Relaxed surfaces of SnGaF7 (P21)

Miller indices refer to the conventional cell with roughly a = 5.3 Å, b = 5.2 Å, c = 7.5 Å, beta = 100.2°. A slab's termination, or an adsorbate's site, needn't be the most stable one. Unless it was free, the lattice is the bulk crystal's, which may come from another functional.

A (100) slab (28 F, 4 Ga and 4 Sn atoms), relaxed in r2SCAN+rVV10:
36
Lattice="5.4056 0 0 0 7.564 0 0 0 24.6527" pbc="T T F"
F 0.116 1.857 7.033
F 1.747 6.748 6.981
F 2.968 2.175 7.706
F 1.273 4.252 8.118
Sn 1.254 2.237 8.473
Ga 1.218 6.127 8.483
F 4.977 5.725 9.231
F 3.526 0.225 9.322
F 0.931 0.368 9.273
F 5.066 2.71 9.694
F 2.217 5.72 9.984
F 2.295 2.641 10.277
Sn 3.92 6.591 10.757
Ga 3.93 2.735 11.19
F 3.995 4.595 11.26
F 4.081 0.936 11.622
F 0.243 6.514 11.769
F 0.139 2.891 12.228
F 2.842 6.511 12.424
F 2.946 2.889 12.884
F 1.378 0.903 13.031
F 1.292 4.808 13.392
Ga 1.227 6.668 13.463
Sn 1.217 2.812 13.895
F 4.998 6.762 14.376
F 4.919 3.683 14.668
F 2.363 6.693 14.958
F 0.823 1.614 15.331
F 3.634 1.471 15.38
F 2.275 3.678 15.421
Ga 3.92 3.276 16.17
Sn 3.957 7.166 16.18
F 3.976 5.151 16.535
F 0.266 7.228 16.947
F 2.819 7.546 17.62
F 4.45 2.655 17.672

A (100) slab (42 F, 6 Ga and 6 Sn atoms), relaxed in r2SCAN+rVV10 with the first 24 atoms held:
54
Lattice="5.4056 0 0 0 7.564 0 0 0 29.8838" pbc="T T F"
F 4.052 0.919 11.655
F 0.174 6.384 11.847
F 2.809 6.446 12.282
F 0.106 2.956 12.371
F 2.877 3.019 12.806
F 1.349 0.92 12.998
Ga 1.288 6.659 13.382
F 1.306 4.8 13.568
Sn 1.279 2.772 13.998
F 5.11 6.757 14.397
F 3.592 1.296 14.513
F 5.025 3.588 14.932
F 2.322 6.734 14.952
F 0.889 1.462 15.371
F 2.407 3.565 15.486
Sn 3.982 7.55 15.886
F 4.009 5.522 16.316
Ga 3.99 3.663 16.502
F 4.052 1.838 16.886
F 0.174 7.303 17.078
F 2.809 7.366 17.513
F 0.106 3.876 17.602
F 2.877 3.938 18.037
F 1.349 1.839 18.229
F 1.788 6.73 6.886
F 0.131 1.805 7.073
F 2.991 2.186 7.654
F 1.272 4.234 8.068
Ga 1.253 6.113 8.386
Sn 1.302 2.225 8.477
F 1.021 0.329 9.242
F 5.02 5.74 9.158
F 3.633 0.281 9.285
F 5.16 2.649 9.769
F 2.282 5.728 9.867
F 2.362 2.618 10.244
Sn 3.963 6.591 10.678
F 4.028 4.581 11.128
Ga 3.97 2.727 11.234
Ga 1.267 0.031 18.65
F 1.326 5.741 18.756
Sn 1.26 3.731 19.205
F 5.065 0.14 19.64
F 4.985 4.594 20.017
F 2.457 0.11 20.115
F 3.724 2.429 20.642
F 0.93 2.478 20.598
F 2.318 4.583 20.726
Sn 4.005 0.533 21.407
Ga 3.956 4.209 21.498
F 3.975 6.089 21.815
F 0.289 0.573 22.23
F 2.834 0.953 22.811
F 4.491 3.592 22.998
